Relaxed structures: GaN/In0.375Ga0.625N on In0.25Ga0.75N(0001)

Each layer is strained to the substrate's lattice, and an alloy is one quasirandom cell.

Bulk GaN, strained in its (0001) plane (GaN), relaxed in r2SCAN+rVV10:
{"group": "P6_3mc", "cell": {"a": 3.272, "c": 5.111}, "sites": [["Ga", "2b", "1/3", "2/3", 0.2458], ["N", "2b", "1/3", "2/3", 0.6292]]}

A superlattice of the two layers (40 Ga, 8 In and 48 N atoms), relaxed in r2SCAN:
96
Lattice="6.544 0 0 -3.272 5.6673 0 0 0 31.6415" pbc="T T T"
N 1.634 0.925 0.624
N 4.893 0.924 0.619
N 3.264 3.775 0.589
N -0.008 3.772 0.791
Ga 3.265 1.883 1.232
Ga -0.009 1.859 1.262
Ga -1.661 4.718 1.28
Ga 1.646 4.719 1.279
N -0.005 1.868 3.222
N 3.267 1.885 3.203
N -1.653 4.719 3.233
N 1.643 4.719 3.233
Ga 1.633 0.939 3.832
Ga 4.902 0.939 3.833
Ga -0.005 3.768 3.811
Ga 3.267 3.768 3.842
N 1.636 0.941 5.79
N 4.903 0.941 5.79
N -0.003 3.772 5.777
N 3.269 3.77 5.797
Ga -0.002 1.886 6.394
Ga 3.27 1.883 6.404
Ga -1.635 4.718 6.394
Ga 1.63 4.718 6.395
N 0 1.887 8.353
N 3.272 1.885 8.361
N -1.634 4.721 8.354
N 1.634 4.721 8.354
Ga 1.634 0.942 8.966
Ga 4.911 0.942 8.965
Ga 0 3.775 8.965
Ga 3.272 3.778 8.957
N 1.635 0.945 10.927
N 4.914 0.945 10.925
N 0.003 3.777 10.925
N 3.274 3.781 10.912
Ga 0.002 1.891 11.547
Ga 3.276 1.896 11.519
Ga -1.636 4.72 11.529
Ga 1.642 4.721 11.528
N 0.005 1.895 13.52
N 3.279 1.903 13.469
N -1.636 4.72 13.484
N 1.648 4.721 13.484
Ga 1.667 0.941 14.081
Ga 4.89 0.94 14.088
Ga 0.007 3.806 14.106
Ga 3.277 3.777 14.115
N 1.754 0.898 16.019
N 4.809 0.897 16.031
N 3.279 3.775 16.087
N 0.01 3.898 16.064
In 0.013 1.873 16.696
Ga 3.278 1.88 16.726
Ga -1.635 4.749 16.69
Ga 1.653 4.746 16.706
N -1.724 4.801 18.644
N 3.276 1.888 18.722
N 1.746 4.793 18.675
N 0.019 1.782 18.813
Ga 3.299 3.793 19.327
Ga 1.642 0.935 19.405
Ga 4.922 0.955 19.382
In -0.002 3.807 19.368
N 4.92 1.043 21.344
N 3.381 3.74 21.297
N 1.638 0.935 21.402
N -0.081 3.735 21.479
Ga -0.007 1.902 22.05
Ga 3.288 1.905 21.967
Ga -1.632 4.707 22.055
In 1.668 4.721 22.09
N 3.271 1.915 23.894
N -0.007 2.003 24.037
N -1.563 4.664 24.018
N 1.554 4.666 24.207
In 1.655 0.949 24.785
In 4.879 0.979 24.841
Ga -0.025 3.79 24.788
In 3.295 3.753 24.895
N -0.027 3.89 26.824
N 1.735 0.899 26.948
N 4.786 0.908 26.984
N 3.264 3.761 27.055
In -0.005 1.902 27.605
Ga -1.64 4.736 27.591
Ga 1.609 4.731 27.573
Ga 3.256 1.874 27.674
N 1.711 4.772 29.547
N -1.734 4.777 29.557
N -0.009 1.777 29.73
N 3.259 1.88 29.654
Ga 3.26 3.79 30.234
Ga 1.627 0.923 30.293
Ga 4.896 0.92 30.283
In -0.01 3.8 30.309

A superlattice of the two layers (40 Ga, 8 In and 48 N atoms), relaxed in r2SCAN:
96
Lattice="6.544 0 0 -3.272 5.6673 0 0 0 31.6415" pbc="T T T"
N -0.015 1.868 0.586
N 3.264 1.888 0.564
N -1.662 4.716 0.597
N 1.631 4.717 0.758
Ga 1.628 0.941 1.204
Ga 4.893 0.955 1.248
Ga -0.028 3.759 1.229
Ga 3.273 3.758 1.257
N 1.631 0.941 3.175
N 4.897 0.952 3.203
N -0.019 3.766 3.191
N 3.273 3.764 3.209
Ga -0.005 1.884 3.803
Ga 3.261 1.882 3.813
Ga -1.642 4.721 3.803
Ga 1.625 4.717 3.784
N -0.001 1.885 5.761
N 3.265 1.885 5.769
N -1.639 4.723 5.761
N 1.631 4.72 5.75
Ga 1.631 0.941 6.376
Ga 4.906 0.94 6.366
Ga -0.002 3.776 6.366
Ga 3.267 3.778 6.366
N 1.634 0.943 8.333
N 4.91 0.942 8.326
N 0 3.778 8.325
N 3.271 3.78 8.326
Ga -0.001 1.891 8.937
Ga 3.274 1.889 8.929
Ga -1.634 4.72 8.938
Ga 1.635 4.721 8.938
N 0.003 1.893 10.898
N 3.278 1.892 10.884
N -1.63 4.721 10.898
N 1.638 4.723 10.898
Ga 1.646 0.949 11.489
Ga 4.907 0.947 11.498
Ga 0.005 3.78 11.52
Ga 3.275 3.775 11.5
N 1.654 0.954 13.44
N 4.909 0.952 13.454
N 0.011 3.781 13.493
N 3.279 3.772 13.455
Ga 0.014 1.867 14.054
Ga 3.277 1.889 14.087
Ga -1.647 4.744 14.057
Ga 1.667 4.739 14.075
N 0.02 1.771 15.994
N -1.723 4.794 15.995
N 1.748 4.785 16.027
N 3.276 1.887 16.063
Ga 1.63 0.94 16.699
Ga 4.936 0.96 16.672
In -0.002 3.773 16.66
Ga 3.302 3.789 16.667
N 4.936 1.054 18.638
N 3.384 3.74 18.623
N 1.633 0.943 18.701
N -0.077 3.729 18.773
Ga 3.295 1.902 19.268
Ga -0.002 1.905 19.369
Ga -1.625 4.708 19.352
In 1.666 4.728 19.38
N 3.282 1.907 21.196
N -1.553 4.662 21.316
N -0.003 2.002 21.351
N 1.56 4.663 21.501
In 1.662 0.946 22.083
In 4.885 0.97 22.149
Ga -0.016 3.792 22.092
In 3.301 3.75 22.188
N -0.017 3.893 24.129
N 1.744 0.899 24.24
N 4.795 0.906 24.293
N 3.27 3.763 24.354
In 0.008 1.902 24.901
Ga -1.631 4.74 24.888
Ga 1.618 4.731 24.888
Ga 3.26 1.873 24.97
N 3.257 1.878 26.946
N -1.726 4.787 26.851
N 1.717 4.774 26.874
N 0.007 1.776 27.022
Ga 3.283 3.782 27.526
Ga 1.633 0.924 27.612
Ga 4.903 0.945 27.575
In -0.019 3.793 27.609
N 4.897 1.044 29.537
N 3.371 3.72 29.503
N 1.636 0.929 29.607
N -0.099 3.722 29.724
Ga 3.277 1.892 30.209
Ga -0.018 1.868 30.251
Ga -1.659 4.71 30.268
In 1.666 4.726 30.273
